Relaxed structures from a DFT study of P at the Σ9 (114)[1-10] symmetric tilt grain boundary in fcc Ir

They can include metastable forms and reference structures, such as a clean host or a free molecule. Learned potentials proposed many of the starting structures, and made any amorphous part.

A slab (200 Ir and 1 P atoms), relaxed in r2SCAN with the first 36 atoms held:
201
Lattice="10.8752 0 0 5.4376 11.5349 0 0 0 35.73" pbc="T T F"
Ir 2.04 4.224 15.573
Ir 4.759 4.224 15.573
Ir 7.477 4.224 15.573
Ir 10.196 4.224 15.573
Ir 6.118 8.422 16.151
Ir 8.837 8.422 16.151
Ir 11.555 8.422 16.151
Ir 14.274 8.422 16.151
Ir 2.04 1.862 16.715
Ir 4.759 1.862 16.715
Ir 7.477 1.862 16.715
Ir 10.196 1.862 16.715
Ir 4.759 6.303 17.214
Ir 7.477 6.303 17.214
Ir 10.196 6.303 17.214
Ir 12.915 6.303 17.214
Ir 4.759 9.906 17.844
Ir 7.477 9.906 17.844
Ir 10.196 9.906 17.844
Ir 12.915 9.906 17.844
Ir 3.399 4.138 17.882
Ir 6.118 4.138 17.882
Ir 8.837 4.138 17.882
Ir 11.555 4.138 17.882
Ir 0.68 0.536 18.513
Ir 3.399 0.536 18.513
Ir 6.118 0.536 18.513
Ir 8.837 0.536 18.513
Ir 6.118 7.629 19.012
Ir 8.837 7.629 19.012
Ir 11.555 7.629 19.012
Ir 14.274 7.629 19.012
Ir 2.04 2.655 19.575
Ir 4.759 2.655 19.575
Ir 7.477 2.655 19.575
Ir 10.196 2.655 19.575
Ir 3.405 1.821 6.499
Ir 6.119 1.837 6.5
Ir 8.839 1.837 6.5
Ir 11.552 1.822 6.499
Ir 7.48 11.044 7.011
Ir 10.205 11.037 7.019
Ir 15.63 11.037 7.019
Ir 12.917 11.085 6.999
P 12.916 7.079 7.078
Ir 2.042 3.969 7.563
Ir 4.783 3.994 7.591
Ir 7.479 4.011 7.604
Ir 10.175 3.993 7.591
Ir 11.54 8.803 7.951
Ir 14.292 8.804 7.952
Ir 6.124 8.866 8
Ir 8.833 8.866 7.999
Ir 4.759 1.548 8.668
Ir 10.197 1.548 8.669
Ir 2.041 1.556 8.667
Ir 7.478 1.554 8.671
Ir 3.425 6.066 8.714
Ir 11.535 6.066 8.716
Ir 6.121 6.054 8.791
Ir 8.838 6.055 8.792
Ir 7.479 10.562 9.511
Ir 10.202 10.572 9.52
Ir 12.916 10.559 9.493
Ir 15.631 10.572 9.521
Ir 3.401 3.531 9.844
Ir 11.555 3.531 9.844
Ir 6.117 3.51 9.857
Ir 8.839 3.511 9.857
Ir 4.767 7.968 10.176
Ir 7.478 7.953 10.158
Ir 10.188 7.968 10.177
Ir 12.916 7.985 10.217
Ir 0.686 0.905 10.878
Ir 3.396 0.906 10.879
Ir 6.12 0.899 10.877
Ir 8.837 0.899 10.876
Ir 4.766 5.457 11.116
Ir 7.477 5.459 11.101
Ir 10.19 5.457 11.116
Ir 12.915 5.459 11.098
Ir 6.117 9.912 11.715
Ir 8.839 9.911 11.715
Ir 11.56 9.912 11.714
Ir 14.271 9.912 11.713
Ir 2.041 2.854 12.096
Ir 4.761 2.859 12.104
Ir 7.478 2.857 12.106
Ir 10.195 2.86 12.104
Ir 6.118 7.391 12.469
Ir 8.838 7.391 12.469
Ir 11.555 7.388 12.47
Ir 14.276 7.388 12.47
Ir 2.041 0.29 13.171
Ir 4.758 0.29 13.166
Ir 7.478 0.289 13.168
Ir 10.198 0.29 13.167
Ir 3.399 4.801 13.34
Ir 6.123 4.797 13.349
Ir 8.832 4.797 13.349
Ir 11.556 4.801 13.34
Ir 4.759 9.323 14.004
Ir 7.478 9.328 14.006
Ir 10.195 9.324 14.005
Ir 12.915 9.324 14.006
Ir 3.399 2.234 14.398
Ir 6.117 2.225 14.401
Ir 8.838 2.225 14.4
Ir 11.557 2.233 14.398
Ir 4.763 6.699 14.644
Ir 7.478 6.7 14.643
Ir 10.193 6.699 14.644
Ir 12.915 6.699 14.642
Ir 6.118 11.21 15.563
Ir 8.836 11.21 15.562
Ir 11.554 11.207 15.568
Ir 14.275 11.207 15.567
Ir 4.757 5.439 20.16
Ir 7.476 5.44 20.158
Ir 10.196 5.44 20.16
Ir 12.914 5.439 20.161
Ir 6.117 9.987 20.154
Ir 8.836 9.987 20.154
Ir 11.555 9.987 20.154
Ir 14.274 9.987 20.154
Ir 0.68 0.93 21.084
Ir 3.4 0.93 21.084
Ir 6.118 0.93 21.084
Ir 8.837 0.93 21.084
Ir 4.759 7.994 21.326
Ir 7.478 7.993 21.326
Ir 10.196 7.993 21.326
Ir 12.915 7.993 21.326
Ir 3.4 3.555 21.721
Ir 6.118 3.555 21.722
Ir 8.837 3.555 21.721
Ir 11.556 3.555 21.721
Ir 7.477 10.567 22.386
Ir 10.196 10.567 22.387
Ir 12.915 10.567 22.386
Ir 15.634 10.567 22.387
Ir 3.4 6.055 22.559
Ir 6.119 6.055 22.558
Ir 8.837 6.055 22.559
Ir 11.556 6.055 22.559
Ir 2.04 1.622 23.257
Ir 4.759 1.622 23.257
Ir 7.478 1.622 23.257
Ir 10.197 1.622 23.257
Ir 6.119 8.621 23.617
Ir 8.838 8.622 23.617
Ir 11.556 8.622 23.618
Ir 14.275 8.622 23.618
Ir 2.04 4.146 24.004
Ir 4.759 4.146 24.004
Ir 7.478 4.146 24.003
Ir 10.197 4.146 24.003
Ir 6.118 11.228 24.631
Ir 8.837 11.228 24.631
Ir 11.556 11.228 24.631
Ir 14.274 11.228 24.631
Ir 4.759 6.668 24.852
Ir 7.478 6.668 24.852
Ir 10.197 6.668 24.852
Ir 12.916 6.668 24.852
Ir 3.399 2.19 25.563
Ir 6.118 2.19 25.563
Ir 8.837 2.19 25.563
Ir 11.556 2.189 25.563
Ir 4.759 9.274 25.867
Ir 7.478 9.274 25.867
Ir 10.197 9.274 25.867
Ir 12.916 9.274 25.867
Ir 3.401 4.787 26.209
Ir 6.119 4.787 26.209
Ir 8.838 4.787 26.209
Ir 11.557 4.787 26.209
Ir 2.042 0.291 26.945
Ir 4.761 0.291 26.945
Ir 7.479 0.291 26.945
Ir 10.198 0.291 26.945
Ir 6.119 7.314 27.064
Ir 8.837 7.314 27.064
Ir 11.556 7.314 27.064
Ir 14.275 7.314 27.064
Ir 2.041 3.093 27.729
Ir 4.76 3.093 27.729
Ir 7.479 3.093 27.729
Ir 10.197 3.093 27.729
Ir 6.12 9.777 28.118
Ir 8.838 9.777 28.118
Ir 11.557 9.777 28.118
Ir 14.276 9.777 28.118
Ir 3.401 5.278 28.71
Ir 6.12 5.278 28.71
Ir 8.839 5.278 28.71
Ir 11.558 5.278 28.71
Ir 4.76 7.608 29.227
Ir 7.479 7.608 29.227
Ir 10.197 7.609 29.227
Ir 12.916 7.609 29.227

A slab (200 Ir and 1 P atoms), relaxed in r2SCAN with the first 36 atoms held:
201
Lattice="10.8752 0 0 5.4376 11.5349 0 0 0 35.73" pbc="T T F"
Ir 2.04 4.224 15.573
Ir 4.759 4.224 15.573
Ir 7.477 4.224 15.573
Ir 10.196 4.224 15.573
Ir 6.118 8.422 16.151
Ir 8.837 8.422 16.151
Ir 11.555 8.422 16.151
Ir 14.274 8.422 16.151
Ir 2.04 1.862 16.715
Ir 4.759 1.862 16.715
Ir 7.477 1.862 16.715
Ir 10.196 1.862 16.715
Ir 4.759 6.303 17.214
Ir 7.477 6.303 17.214
Ir 10.196 6.303 17.214
Ir 12.915 6.303 17.214
Ir 4.759 9.906 17.844
Ir 7.477 9.906 17.844
Ir 10.196 9.906 17.844
Ir 12.915 9.906 17.844
Ir 3.399 4.138 17.882
Ir 6.118 4.138 17.882
Ir 8.837 4.138 17.882
Ir 11.555 4.138 17.882
Ir 0.68 0.536 18.513
Ir 3.399 0.536 18.513
Ir 6.118 0.536 18.513
Ir 8.837 0.536 18.513
Ir 6.118 7.629 19.012
Ir 8.837 7.629 19.012
Ir 11.555 7.629 19.012
Ir 14.274 7.629 19.012
Ir 2.04 2.655 19.575
Ir 4.759 2.655 19.575
Ir 7.477 2.655 19.575
Ir 10.196 2.655 19.575
Ir 3.401 1.843 6.5
Ir 6.119 1.844 6.5
Ir 8.838 1.844 6.5
Ir 11.557 1.844 6.5
Ir 7.479 11.048 7.016
Ir 10.198 11.048 7.016
Ir 12.917 11.048 7.016
Ir 15.636 11.048 7.016
Ir 2.041 4.012 7.608
Ir 4.76 4.012 7.608
Ir 7.479 4.012 7.608
Ir 10.198 4.012 7.608
Ir 6.119 8.863 7.998
Ir 8.838 8.863 7.998
Ir 11.557 8.863 7.998
Ir 14.276 8.863 7.998
Ir 2.04 1.549 8.663
Ir 4.759 1.549 8.663
Ir 7.478 1.549 8.663
Ir 10.197 1.549 8.663
Ir 3.401 6.061 8.781
Ir 6.12 6.061 8.781
Ir 8.839 6.061 8.781
Ir 11.558 6.061 8.781
Ir 7.479 10.557 9.517
Ir 10.198 10.557 9.517
Ir 12.916 10.557 9.517
Ir 15.635 10.557 9.517
Ir 3.4 3.508 9.859
Ir 6.119 3.508 9.859
Ir 8.837 3.508 9.859
Ir 11.556 3.508 9.859
Ir 4.759 7.959 10.163
Ir 7.477 7.959 10.163
Ir 10.196 7.959 10.163
Ir 12.915 7.959 10.163
Ir 0.681 0.903 10.874
Ir 3.4 0.903 10.874
Ir 6.119 0.903 10.874
Ir 8.838 0.903 10.874
Ir 4.759 5.463 11.095
Ir 7.478 5.463 11.095
Ir 10.196 5.463 11.095
Ir 12.915 5.463 11.095
Ir 6.119 9.916 11.723
Ir 8.837 9.916 11.723
Ir 11.556 9.916 11.723
Ir 14.275 9.916 11.723
Ir 2.04 2.856 12.109
Ir 4.759 2.856 12.109
Ir 7.478 2.856 12.109
Ir 10.197 2.856 12.109
Ir 6.119 7.391 12.469
Ir 8.837 7.391 12.469
Ir 11.556 7.391 12.469
Ir 14.275 7.391 12.469
Ir 2.041 0.29 13.168
Ir 4.76 0.29 13.168
Ir 7.478 0.29 13.168
Ir 10.197 0.29 13.168
Ir 3.399 4.801 13.34
Ir 6.118 4.801 13.339
Ir 8.837 4.801 13.34
Ir 11.555 4.801 13.34
Ir 4.759 9.324 14.005
Ir 7.478 9.324 14.005
Ir 10.197 9.324 14.005
Ir 12.915 9.324 14.005
Ir 3.4 2.228 14.401
Ir 6.119 2.228 14.401
Ir 8.837 2.228 14.401
Ir 11.556 2.228 14.401
Ir 4.759 6.699 14.641
Ir 7.478 6.699 14.641
Ir 10.196 6.699 14.641
Ir 12.915 6.699 14.641
Ir 6.117 11.208 15.567
Ir 8.836 11.208 15.566
Ir 11.555 11.208 15.567
Ir 14.274 11.208 15.566
Ir 4.76 5.443 20.167
Ir 7.475 5.443 20.168
Ir 10.194 5.438 20.159
Ir 12.915 5.439 20.16
Ir 6.118 9.987 20.153
Ir 8.836 9.988 20.154
Ir 11.555 9.987 20.154
Ir 14.274 9.988 20.154
Ir 0.68 0.93 21.083
Ir 3.398 0.93 21.083
Ir 6.118 0.931 21.085
Ir 8.838 0.93 21.084
Ir 4.757 7.996 21.328
Ir 7.48 7.996 21.329
Ir 10.198 7.995 21.326
Ir 12.914 7.994 21.326
Ir 3.4 3.555 21.721
Ir 6.119 3.559 21.721
Ir 8.837 3.555 21.722
Ir 11.556 3.555 21.722
Ir 7.477 10.57 22.388
Ir 10.196 10.568 22.388
Ir 12.915 10.568 22.388
Ir 15.634 10.57 22.388
Ir 3.397 6.056 22.558
Ir 6.119 6.059 22.562
Ir 8.841 6.056 22.559
Ir 11.556 6.059 22.559
Ir 2.04 1.625 23.254
Ir 4.76 1.621 23.254
Ir 7.478 1.622 23.254
Ir 10.197 1.625 23.255
Ir 6.119 8.628 23.624
Ir 8.832 8.622 23.613
Ir 11.556 8.626 23.622
Ir 14.28 8.622 23.612
Ir 4.758 4.145 24.004
Ir 7.479 4.145 24.004
Ir 2.041 4.151 24
Ir 10.196 4.151 24
Ir 6.118 11.228 24.633
Ir 8.841 11.231 24.635
Ir 11.556 11.223 24.633
Ir 14.271 11.231 24.635
Ir 4.761 6.668 24.851
Ir 7.477 6.669 24.851
Ir 10.194 6.675 24.855
Ir 12.919 6.675 24.855
Ir 3.397 2.193 25.555
Ir 6.118 2.195 25.554
Ir 8.839 2.194 25.555
Ir 11.556 2.2 25.559
Ir 4.752 9.273 25.868
Ir 7.485 9.273 25.868
Ir 10.2 9.268 25.882
Ir 12.913 9.268 25.882
Ir 3.403 4.788 26.211
Ir 6.119 4.792 26.204
Ir 8.836 4.788 26.211
Ir 11.557 4.785 26.197
Ir 2.038 0.3 26.939
Ir 4.757 0.305 26.944
Ir 7.484 0.306 26.945
Ir 10.202 0.3 26.939
Ir 6.118 7.316 27.064
Ir 8.848 7.319 27.068
Ir 11.556 7.303 27.056
Ir 14.263 7.318 27.068
Ir 2.046 3.104 27.731
Ir 4.76 3.09 27.722
Ir 7.478 3.091 27.722
Ir 10.193 3.105 27.731
Ir 6.12 9.779 28.117
Ir 8.797 9.794 28.108
Ir 14.317 9.793 28.108
Ir 11.557 9.878 28.172
Ir 3.416 5.256 28.727
Ir 6.12 5.268 28.707
Ir 8.825 5.256 28.727
Ir 11.558 5.269 28.697
Ir 4.777 7.595 29.231
Ir 7.461 7.594 29.231
Ir 10.173 7.572 29.284
Ir 12.94 7.571 29.283
P 11.558 9.107 30.312

A slab (200 Ir and 1 P atoms), relaxed in r2SCAN with the first 36 atoms held:
201
Lattice="10.8752 0 0 5.4376 11.5349 0 0 0 35.73" pbc="T T F"
Ir 2.04 4.224 15.573
Ir 4.759 4.224 15.573
Ir 7.477 4.224 15.573
Ir 10.196 4.224 15.573
Ir 6.118 8.422 16.151
Ir 8.837 8.422 16.151
Ir 11.555 8.422 16.151
Ir 14.274 8.422 16.151
Ir 2.04 1.862 16.715
Ir 4.759 1.862 16.715
Ir 7.477 1.862 16.715
Ir 10.196 1.862 16.715
Ir 4.759 6.303 17.214
Ir 7.477 6.303 17.214
Ir 10.196 6.303 17.214
Ir 12.915 6.303 17.214
Ir 4.759 9.906 17.844
Ir 7.477 9.906 17.844
Ir 10.196 9.906 17.844
Ir 12.915 9.906 17.844
Ir 3.399 4.138 17.882
Ir 6.118 4.138 17.882
Ir 8.837 4.138 17.882
Ir 11.555 4.138 17.882
Ir 0.68 0.536 18.513
Ir 3.399 0.536 18.513
Ir 6.118 0.536 18.513
Ir 8.837 0.536 18.513
Ir 6.118 7.629 19.012
Ir 8.837 7.629 19.012
Ir 11.555 7.629 19.012
Ir 14.274 7.629 19.012
Ir 2.04 2.655 19.575
Ir 4.759 2.655 19.575
Ir 7.477 2.655 19.575
Ir 10.196 2.655 19.575
Ir 3.401 1.842 6.5
Ir 6.12 1.842 6.5
Ir 8.838 1.842 6.5
Ir 11.557 1.842 6.5
Ir 7.48 11.047 7.016
Ir 10.198 11.047 7.016
Ir 12.917 11.047 7.016
Ir 15.636 11.047 7.016
Ir 2.041 4.011 7.608
Ir 4.76 4.01 7.608
Ir 7.479 4.011 7.608
Ir 10.198 4.01 7.608
Ir 6.119 8.862 7.997
Ir 8.838 8.862 7.997
Ir 11.557 8.862 7.997
Ir 14.276 8.862 7.997
Ir 2.04 1.547 8.663
Ir 4.759 1.547 8.663
Ir 7.478 1.547 8.663
Ir 10.197 1.547 8.663
Ir 3.401 6.059 8.78
Ir 6.12 6.06 8.78
Ir 8.839 6.059 8.78
Ir 11.558 6.059 8.78
Ir 7.479 10.556 9.517
Ir 10.198 10.556 9.517
Ir 12.917 10.556 9.517
Ir 15.635 10.556 9.517
Ir 3.4 3.507 9.859
Ir 6.119 3.507 9.859
Ir 8.838 3.507 9.859
Ir 11.556 3.507 9.859
Ir 4.759 7.958 10.163
Ir 7.478 7.958 10.163
Ir 10.196 7.958 10.163
Ir 12.915 7.958 10.163
Ir 0.681 0.902 10.874
Ir 3.4 0.902 10.874
Ir 6.119 0.902 10.874
Ir 8.838 0.902 10.874
Ir 4.759 5.462 11.094
Ir 7.478 5.462 11.095
Ir 10.197 5.462 11.094
Ir 12.915 5.462 11.095
Ir 6.119 9.915 11.723
Ir 8.837 9.915 11.723
Ir 11.556 9.915 11.723
Ir 14.275 9.915 11.723
Ir 2.041 2.855 12.109
Ir 4.759 2.855 12.109
Ir 7.478 2.855 12.109
Ir 10.197 2.855 12.109
Ir 6.119 7.39 12.469
Ir 8.838 7.39 12.469
Ir 11.556 7.39 12.469
Ir 14.275 7.39 12.469
Ir 2.041 0.29 13.168
Ir 4.76 0.29 13.168
Ir 7.478 0.29 13.168
Ir 10.197 0.29 13.168
Ir 3.399 4.801 13.34
Ir 6.118 4.801 13.339
Ir 8.837 4.801 13.339
Ir 11.555 4.8 13.34
Ir 4.759 9.323 14.005
Ir 7.478 9.324 14.004
Ir 10.197 9.323 14.005
Ir 12.916 9.323 14.005
Ir 3.4 2.228 14.402
Ir 6.118 2.228 14.401
Ir 8.837 2.228 14.401
Ir 11.556 2.228 14.401
Ir 4.759 6.699 14.641
Ir 7.478 6.699 14.641
Ir 10.196 6.699 14.641
Ir 12.915 6.699 14.641
Ir 6.117 11.208 15.566
Ir 8.836 11.208 15.567
Ir 11.555 11.207 15.567
Ir 14.274 11.207 15.567
Ir 4.758 5.435 20.161
Ir 7.477 5.442 20.164
Ir 10.195 5.435 20.16
Ir 12.915 5.442 20.167
Ir 6.118 9.986 20.152
Ir 8.836 9.986 20.152
Ir 11.556 9.986 20.154
Ir 14.274 9.986 20.154
Ir 0.681 0.929 21.084
Ir 3.398 0.929 21.084
Ir 6.117 0.928 21.083
Ir 8.837 0.928 21.084
Ir 4.753 7.992 21.325
Ir 7.478 7.994 21.336
Ir 10.202 7.992 21.325
Ir 12.915 7.991 21.325
Ir 3.399 3.555 21.723
Ir 6.118 3.551 21.722
Ir 8.838 3.551 21.722
Ir 11.557 3.555 21.724
Ir 7.477 10.57 22.387
Ir 10.197 10.566 22.388
Ir 12.915 10.566 22.388
Ir 15.633 10.566 22.388
Ir 6.113 6.049 22.555
Ir 8.843 6.049 22.555
Ir 3.396 6.057 22.566
Ir 11.56 6.057 22.566
Ir 2.04 1.626 23.254
Ir 4.757 1.618 23.256
Ir 7.478 1.618 23.253
Ir 10.198 1.618 23.256
Ir 6.126 8.612 23.599
Ir 8.83 8.612 23.599
Ir 11.557 8.626 23.624
Ir 14.274 8.626 23.624
Ir 2.04 4.149 24.006
Ir 4.758 4.143 24.005
Ir 7.478 4.142 24.003
Ir 10.197 4.143 24.005
Ir 6.118 11.225 24.634
Ir 8.837 11.224 24.634
Ir 11.556 11.222 24.64
Ir 14.275 11.222 24.64
Ir 7.478 6.667 24.845
Ir 4.758 6.67 24.854
Ir 10.198 6.67 24.854
Ir 12.916 6.674 24.864
Ir 3.396 2.19 25.565
Ir 6.114 2.19 25.555
Ir 8.84 2.191 25.555
Ir 11.558 2.19 25.564
Ir 4.764 9.257 25.852
Ir 7.478 9.273 25.87
Ir 10.192 9.257 25.851
Ir 12.916 9.278 25.896
Ir 3.401 4.787 26.217
Ir 6.121 4.787 26.206
Ir 8.837 4.787 26.206
Ir 11.557 4.788 26.217
Ir 2.042 0.281 26.941
Ir 4.762 0.279 26.943
Ir 7.48 0.334 26.921
Ir 10.198 0.28 26.943
Ir 6.113 7.313 27.058
Ir 8.843 7.313 27.058
Ir 11.551 7.319 27.07
Ir 14.28 7.319 27.07
Ir 2.041 3.086 27.725
Ir 4.763 3.097 27.726
Ir 7.479 3.081 27.72
Ir 10.195 3.097 27.726
Ir 6.112 9.768 28.111
Ir 8.846 9.767 28.112
Ir 11.535 9.833 28.208
Ir 14.299 9.832 28.208
Ir 3.403 5.273 28.726
Ir 6.122 5.261 28.71
Ir 8.837 5.26 28.71
Ir 11.557 5.273 28.726
Ir 4.809 7.538 29.245
Ir 10.148 7.539 29.245
Ir 7.478 7.604 29.219
Ir 12.916 7.59 29.257
P 12.917 9.781 30.027

A slab (199 Ir and 1 P atoms), relaxed in r2SCAN with the first 36 atoms held:
200
Lattice="10.8752 0 0 5.4376 11.5349 0 0 0 35.73" pbc="T T F"
Ir 2.04 4.224 15.573
Ir 4.759 4.224 15.573
Ir 7.477 4.224 15.573
Ir 10.196 4.224 15.573
Ir 6.118 8.422 16.151
Ir 8.837 8.422 16.151
Ir 11.555 8.422 16.151
Ir 14.274 8.422 16.151
Ir 2.04 1.862 16.715
Ir 4.759 1.862 16.715
Ir 7.477 1.862 16.715
Ir 10.196 1.862 16.715
Ir 4.759 6.303 17.214
Ir 7.477 6.303 17.214
Ir 10.196 6.303 17.214
Ir 12.915 6.303 17.214
Ir 4.759 9.906 17.844
Ir 7.477 9.906 17.844
Ir 10.196 9.906 17.844
Ir 12.915 9.906 17.844
Ir 3.399 4.138 17.882
Ir 6.118 4.138 17.882
Ir 8.837 4.138 17.882
Ir 11.555 4.138 17.882
Ir 0.68 0.536 18.513
Ir 3.399 0.536 18.513
Ir 6.118 0.536 18.513
Ir 8.837 0.536 18.513
Ir 6.118 7.629 19.012
Ir 8.837 7.629 19.012
Ir 11.555 7.629 19.012
Ir 14.274 7.629 19.012
Ir 2.04 2.655 19.575
Ir 4.759 2.655 19.575
Ir 7.477 2.655 19.575
Ir 10.196 2.655 19.575
Ir 3.495 1.833 6.508
Ir 8.743 1.834 6.508
Ir 6.119 1.865 6.512
Ir 10.191 11.027 7.022
Ir 12.924 11.027 7.022
Ir 7.482 11.014 7.052
Ir 15.633 11.014 7.053
Ir 4.745 4.018 7.618
Ir 7.493 4.018 7.618
Ir 2.055 4.063 7.655
Ir 10.183 4.063 7.655
Ir 6.119 8.841 8.007
Ir 11.557 8.84 8.008
Ir 8.829 8.866 8
Ir 14.284 8.867 8
Ir 1.991 1.557 8.57
Ir 10.245 1.558 8.57
Ir 4.751 1.546 8.667
Ir 7.486 1.546 8.667
Ir 3.403 6.072 8.781
Ir 6.12 6.061 8.783
Ir 8.836 6.073 8.782
Ir 11.557 6.08 8.766
Ir 7.473 10.554 9.531
Ir 10.196 10.553 9.522
Ir 12.917 10.554 9.522
Ir 15.641 10.554 9.532
Ir 11.557 3.484 9.829
Ir 3.391 3.488 9.858
Ir 6.118 3.502 9.866
Ir 8.846 3.489 9.858
Ir 4.761 7.952 10.174
Ir 7.475 7.952 10.174
Ir 10.196 7.965 10.176
Ir 12.915 7.966 10.177
Ir 0.681 0.916 10.851
Ir 3.393 0.906 10.86
Ir 6.119 0.903 10.868
Ir 8.845 0.906 10.861
Ir 4.757 5.459 11.094
Ir 7.479 5.459 11.094
Ir 10.198 5.464 11.095
Ir 12.913 5.464 11.095
Ir 6.118 9.925 11.73
Ir 8.833 9.917 11.725
Ir 11.556 9.917 11.726
Ir 14.279 9.916 11.724
Ir 2.04 2.853 12.105
Ir 4.757 2.857 12.103
Ir 7.48 2.857 12.103
Ir 10.197 2.853 12.105
Ir 6.119 7.39 12.468
Ir 8.839 7.389 12.471
Ir 11.556 7.389 12.474
Ir 14.273 7.389 12.471
Ir 2.036 0.292 13.161
Ir 4.748 0.293 13.152
Ir 7.489 0.293 13.153
Ir 10.202 0.292 13.161
Ir 3.398 4.8 13.338
Ir 6.118 4.797 13.34
Ir 8.838 4.8 13.338
Ir 11.556 4.796 13.338
Ir 4.758 9.324 14.007
Ir 7.479 9.324 14.007
Ir 10.197 9.328 14.007
Ir 12.915 9.328 14.008
Ir 3.398 2.229 14.4
Ir 6.119 2.228 14.396
Ir 8.838 2.229 14.4
Ir 11.556 2.228 14.402
Ir 4.759 6.697 14.643
Ir 7.477 6.698 14.643
Ir 10.196 6.699 14.642
Ir 12.915 6.699 14.643
Ir 11.555 11.228 15.53
Ir 6.118 11.21 15.568
Ir 8.837 11.207 15.569
Ir 14.273 11.207 15.569
Ir 4.758 5.441 20.165
Ir 7.476 5.441 20.166
Ir 10.195 5.438 20.161
Ir 12.915 5.437 20.161
Ir 6.118 9.984 20.153
Ir 8.834 9.986 20.155
Ir 11.555 9.985 20.157
Ir 14.276 9.986 20.154
Ir 0.681 0.929 21.084
Ir 3.403 0.929 21.083
Ir 6.118 0.931 21.083
Ir 8.834 0.929 21.082
Ir 4.76 7.997 21.33
Ir 7.477 7.997 21.33
Ir 10.195 7.989 21.328
Ir 12.916 7.989 21.328
Ir 3.4 3.553 21.724
Ir 6.118 3.558 21.721
Ir 8.836 3.553 21.723
Ir 11.556 3.554 21.721
Ir 7.478 10.566 22.386
Ir 10.201 10.562 22.378
Ir 12.911 10.563 22.378
Ir 15.634 10.566 22.386
Ir 3.401 6.054 22.562
Ir 6.119 6.055 22.558
Ir 8.836 6.054 22.562
Ir 11.556 6.054 22.56
Ir 2.041 1.617 23.257
Ir 4.759 1.62 23.258
Ir 7.479 1.62 23.258
Ir 10.196 1.617 23.257
Ir 6.119 8.619 23.632
Ir 8.839 8.624 23.624
Ir 11.556 8.622 23.622
Ir 14.274 8.624 23.624
Ir 2.036 4.141 24.014
Ir 4.758 4.141 24.013
Ir 7.48 4.14 24.013
Ir 10.2 4.141 24.014
Ir 6.118 11.223 24.629
Ir 8.844 11.222 24.611
Ir 11.556 11.224 24.626
Ir 14.269 11.221 24.612
Ir 4.764 6.67 24.85
Ir 7.474 6.67 24.85
Ir 10.198 6.663 24.852
Ir 12.915 6.663 24.852
Ir 11.556 2.213 25.511
Ir 3.408 2.197 25.551
Ir 6.118 2.182 25.569
Ir 8.829 2.197 25.551
Ir 4.758 9.295 25.884
Ir 7.48 9.295 25.884
Ir 10.195 9.275 25.871
Ir 12.918 9.275 25.871
Ir 3.397 4.801 26.208
Ir 6.12 4.791 26.218
Ir 8.842 4.801 26.208
Ir 11.557 4.789 26.235
Ir 4.762 0.284 26.937
Ir 7.479 0.284 26.936
Ir 2.065 0.296 27.014
Ir 10.176 0.295 27.012
Ir 6.119 7.32 27.061
Ir 8.837 7.313 27.06
Ir 11.556 7.318 27.057
Ir 14.275 7.313 27.06
Ir 4.764 3.095 27.728
Ir 7.474 3.095 27.729
Ir 2.058 3.033 27.776
Ir 10.181 3.033 27.776
Ir 8.861 9.758 28.137
Ir 11.557 9.775 28.124
Ir 14.254 9.758 28.137
Ir 6.12 9.733 28.165
P 0.681 1.31 28.65
Ir 3.396 5.266 28.71
Ir 6.121 5.273 28.718
Ir 8.845 5.267 28.71
Ir 11.558 5.314 28.729
Ir 4.756 7.586 29.23
Ir 7.483 7.586 29.23
Ir 10.197 7.601 29.229
Ir 12.917 7.602 29.229
